Relaxed crystal structures

TlGaF6 (R-3), relaxed in r2SCAN:
{"group": "R-3", "cell": {"a": 5.109, "c": 14.146}, "sites": [["Ga", "3a", 0, 0, 0], ["Tl", "3b", 0, 0, 0.5], ["F", "18f", 0.2985, 0.3045, 0.0775]]}

CdGaF5 (C2/c), relaxed in r2SCAN:
{"group": "C2/c", "cell": {"a": 8.829, "b": 6.366, "c": 7.52, "beta": 115.34}, "sites": [["Ga", "4a", 0, 0, 0], ["Cd", "4e", 0, 0.5439, 0.25], ["F", "4e", 0, 0.9287, 0.25], ["F", "8f", -0.0198, 0.2933, 0.0241], ["F", "8f", 0.2297, 1.0302, 0.1208]]}

HgGaF5 (C2/c), relaxed in r2SCAN:
{"group": "C2/c", "cell": {"a": 8.656, "b": 6.441, "c": 7.623, "beta": 113.67}, "sites": [["Ga", "4a", 0, 0, 0], ["Hg", "4e", 0, 0.5339, 0.25], ["F", "4e", 0, 0.9471, 0.25], ["F", "8f", -0.0503, 0.2835, 0.0062], ["F", "8f", 0.2273, 0.0705, 0.1148]]}

ZnGaF5 (P-1), relaxed in r2SCAN:
{"group": "P-1", "cell": {"a": 6.817, "b": 4.76, "c": 5.426, "alpha": 91.46, "beta": 104.39, "gamma": 68.51}, "sites": [["Ga", "2i", 0.2836, 0.1117, 0.2803], ["Zn", "2i", 0.271, 0.6152, 0.7815], ["F", "2i", 0.0207, 0.0742, 0.2558], ["F", "2i", 0.218, 0.3074, 0.9678], ["F", "2i", 0.2098, 0.4639, 0.4475], ["F", "2i", 0.5884, 0.1163, 0.38], ["F", "2i", 0.5973, 0.2672, 0.8658]]}

Cd2GaF7 (Pnma), relaxed in r2SCAN:
{"group": "Pnma", "cell": {"a": 7.699, "b": 6.991, "c": 9.632}, "sites": [["Cd", "4c", 0.1243, 0.25, 0.2434], ["Cd", "4c", 0.8123, 0.25, 0.6015], ["Ga", "4c", 0.3184, 0.25, 0.5577], ["F", "8d", 0.3787, 0.0668, 0.6933], ["F", "8d", 0.2545, 0.0669, 0.4214], ["F", "4c", 0.5491, 0.25, 0.4887], ["F", "4c", 0.0946, 0.25, 0.6287], ["F", "4c", 0.8823, 0.25, 0.3672]]}

Cd2GaF7 (P21/c), relaxed in r2SCAN:
{"group": "P2_1/c", "cell": {"a": 5.275, "b": 10.852, "c": 8.222, "beta": 87.85}, "sites": [["Cd", "4e", 0.2773, 0.4421, 0.1548], ["Cd", "4e", 0.29, 0.7995, 0.0533], ["Ga", "4e", 0.1904, 0.1347, 0.1938], ["F", "4e", 0.4811, 0.2341, 0.2187], ["F", "4e", 0.3667, 0.9815, 0.1842], ["F", "4e", 0.0874, 0.0976, 0.4058], ["F", "4e", 0.8735, 0.066, 0.1319], ["F", "4e", -0.006, 0.2885, 0.2117], ["F", "4e", 0.2622, 0.1615, 0.9737], ["F", "4e", 0.401, 0.6096, 0.0185]]}

Cd2GaF7 (C2/m), relaxed in r2SCAN:
{"group": "C2/m", "cell": {"a": 14.312, "b": 3.618, "c": 5.04, "beta": 107.41}, "sites": [["Ga", "2a", 0, 0, 0], ["Cd", "4i", 0.6711, 0, 0.6577], ["F", "2b", 0, 0.5, 0], ["F", "4i", 0.0819, 0, 0.3692], ["F", "4i", 0.1133, 0, 0.8795], ["F", "4i", 0.2705, 0, 0.7265]]}
